Relaxed surfaces of IrAsS (P213)

Miller indices refer to the conventional cell with roughly a = 5.8 Å. A slab's termination, or an adsorbate's site, needn't be the most stable one. Unless it was free, the lattice is the bulk crystal's, which may come from another functional.

A (100) slab (8 As, 8 Ir and 8 S atoms), relaxed in r2SCAN:
24
Lattice="5.8107 0 0 0 5.8107 0 0 0 24.3952" pbc="T T F"
As 2.146 0.749 7.152
S 0.63 3.608 7.233
Ir 5.802 5.754 7.928
Ir 2.787 2.885 8.018
S 3.528 5.155 8.431
As 5.097 2.215 8.489
S 2.246 2.239 10.078
As 0.679 5.121 10.083
Ir 2.921 0.019 10.718
Ir 0.006 2.878 10.755
S 5.145 0.656 11.396
As 3.581 3.584 11.426
As 2.23 0.679 12.97
S 0.665 3.562 12.999
Ir 5.805 5.784 13.64
Ir 2.89 2.925 13.678
As 5.132 2.216 14.312
S 3.565 5.144 14.317
As 0.713 5.12 15.906
S 2.283 2.249 15.964
Ir 3.024 5.79 16.377
Ir 0.009 2.849 16.467
S 5.181 0.703 17.162
As 3.665 3.654 17.243

A (201) slab (16 As, 16 Ir and 16 S atoms), relaxed in r2SCAN:
48
Lattice="5.8107 0 0 0 12.993 0 0 0 24.1902" pbc="T T F"
As 3.115 1.719 7.137
As 2.158 11.252 7.166
Ir 5.757 10.368 7.702
Ir 3.135 3.927 7.768
S 3.555 9.532 7.822
S 2.169 6.114 7.949
S 5.293 4.149 8.361
S 0.675 0.917 8.519
Ir 2.904 0.035 8.812
Ir 0.02 6.401 8.96
As 5.167 12.121 9.147
As 0.708 8.764 9.251
As 3.539 6.79 9.716
As 2.289 3.499 9.914
Ir 0.042 2.584 10.121
Ir 2.926 9.123 10.137
S 3.629 1.698 10.452
S 2.29 11.41 10.545
S 5.153 9.388 11.015
S 0.61 6.089 11.138
Ir 0.059 11.675 11.449
Ir 2.876 5.216 11.491
As 0.712 0.996 11.847
As 5.125 4.267 11.754
As 3.618 11.997 12.343
As 2.22 8.726 12.436
Ir 2.965 1.318 12.741
Ir 5.782 7.777 12.699
S 3.516 6.904 13.052
S 2.247 3.605 13.175
S 5.196 1.583 13.645
S 0.723 11.295 13.738
Ir 0.021 3.87 14.053
Ir 2.947 10.409 14.069
As 5.195 9.495 14.277
As 0.634 6.203 14.474
As 3.614 4.229 14.939
As 2.261 0.872 15.043
Ir 2.926 6.592 15.23
Ir 5.809 12.958 15.378
S 3.58 12.076 15.671
S 2.388 8.844 15.829
S 5.074 6.88 16.241
S 0.65 3.462 16.368
Ir 0.229 9.066 16.422
Ir 2.852 2.625 16.488
As 5.063 1.741 17.024
As 0.209 11.274 17.053

A (302) slab (28 As, 28 Ir and 28 S atoms), relaxed in r2SCAN:
84
Lattice="5.8107 0 0 0 20.9506 0 0 0 25.9781" pbc="T T F"
As 2.12 18.652 7.146
As 3.157 1.112 7.479
S 3.536 16.879 7.512
Ir 5.727 17.712 7.511
S 5.561 11.518 7.585
Ir 5.744 13.603 8.343
Ir 3.138 3.216 8.397
As 2.269 10.566 8.675
S 0.654 0.157 8.774
S 2.148 5.351 8.824
As 0.671 15.9 8.832
S 5.303 3.34 8.99
Ir 5.743 9.738 9.022
As 3.502 13.919 9.01
Ir 2.883 20.208 8.959
S 3.621 8.746 9.126
As 5.149 19.262 9.177
Ir 2.904 16.155 9.751
Ir 0.025 5.509 9.879
As 0.698 7.837 10.394
S 0.66 13.028 10.392
As 2.28 2.531 10.472
Ir 2.862 12.116 10.526
S 2.256 18.377 10.474
Ir 0.031 1.597 10.576
As 3.539 5.802 10.665
S 5.146 16.312 10.692
S 3.614 0.682 10.792
As 5.107 11.169 10.77
Ir 2.924 8.063 11.339
Ir 0.026 18.52 11.405
S 0.604 4.949 11.992
S 2.267 10.294 12.03
As 2.226 15.455 11.983
As 0.691 20.761 12.089
Ir 2.867 4.038 12.24
S 5.155 8.225 12.242
Ir 5.795 14.505 12.158
S 3.559 13.602 12.342
As 3.589 18.722 12.325
As 5.117 3.073 12.4
Ir 2.943 0.028 13.017
Ir 0.037 10.447 12.961
As 2.212 7.403 13.578
S 0.654 17.824 13.636
S 2.249 2.25 13.736
Ir 5.772 6.437 13.738
As 0.684 12.703 13.653
Ir 2.889 16.921 13.82
S 5.172 0.182 13.948
As 3.597 10.665 13.889
S 3.51 5.526 13.986
As 5.132 15.971 13.995
Ir 0.019 2.412 14.639
Ir 2.931 12.906 14.573
S 0.708 9.793 15.186
As 2.201 20.257 15.208
As 0.634 4.673 15.313
S 2.241 15.114 15.286
Ir 2.936 8.878 15.402
As 5.185 7.944 15.506
S 5.162 13.049 15.504
Ir 5.767 19.31 15.452
As 3.604 2.639 15.584
S 3.565 18.398 15.587
Ir 2.931 4.967 16.099
Ir 5.809 15.271 16.227
As 2.244 12.164 16.801
S 0.716 1.729 16.852
Ir 2.838 0.737 16.956
S 2.397 7.135 16.988
Ir 5.788 11.218 17.019
As 0.597 17.507 16.968
As 3.577 15.526 17.146
S 5.054 5.124 17.155
S 3.559 10.318 17.204
As 5.174 20.86 17.303
Ir 0.233 7.26 17.581
Ir 2.838 17.823 17.635
S 2.655 19.908 18.393
As 0.252 9.364 18.499
Ir 2.822 13.714 18.467
S 0.631 14.547 18.467
As 5.025 12.774 18.832

A (211) slab (20 As, 20 Ir and 20 S atoms), relaxed in r2SCAN with the first 18 atoms held:
60
Lattice="8.2175 0 0 0 10.0644 0 0 0 26.2259" pbc="T T F"
S 1.128 2.056 11.283
As 3.148 4.64 11.379
Ir 0 0.011 11.904
Ir 4.135 0.011 11.949
S 5.036 5.411 12.469
As 7.124 7.995 12.566
As 0 4.64 13.044
Ir 2.054 3.323 13.12
Ir 6.137 3.365 13.135
S 2.054 7.252 13.12
As 2.054 9.564 13.12
S 4.109 2.056 13.236
S 5.236 8.765 13.655
As 7.256 1.285 13.752
Ir 0.026 6.72 14.321
Ir 4.109 6.72 14.277
S 0.927 2.056 14.842
As 3.015 4.64 14.938
Ir 8.173 6.689 7.353
S 4.342 1.561 7.749
As 7.085 4.661 7.77
S 2.047 3.927 8.335
As 2.027 6.238 8.342
As 0.004 1.259 8.381
Ir 6.071 0.04 8.505
Ir 2.218 0.123 8.533
S 4.098 8.812 8.512
S 5.209 5.366 8.884
As 7.236 8.007 9.017
Ir 0.012 3.348 9.531
Ir 4.043 3.358 9.538
S 0.974 8.809 10.063
As 3.043 1.357 10.321
As 4.118 7.968 10.645
S 6.175 0.535 10.74
As 6.141 2.87 10.694
Ir 2.035 6.729 10.744
Ir 6.173 6.668 10.757
S 0.01 5.413 10.86
Ir 2.012 0.018 15.514
As 4.09 1.309 15.46
S 6.165 3.892 15.47
As 6.156 6.175 15.459
Ir 6.125 10.045 15.509
S 8.185 8.763 15.599
S 1.123 5.434 15.999
As 3.212 8.051 16.102
Ir 0.077 3.423 16.665
Ir 4.12 3.383 16.705
As 7.071 1.373 17.303
S 5.04 8.725 17.288
Ir 2.086 6.631 17.647
S 2.025 0.524 17.832
Ir 6.08 6.603 17.775
As 8.19 7.86 17.753
As 2.058 2.88 18.045
S 4.049 5.46 17.969
S 5.506 2.625 18.494
As 7.154 4.512 18.579
Ir 0.109 10.044 18.753
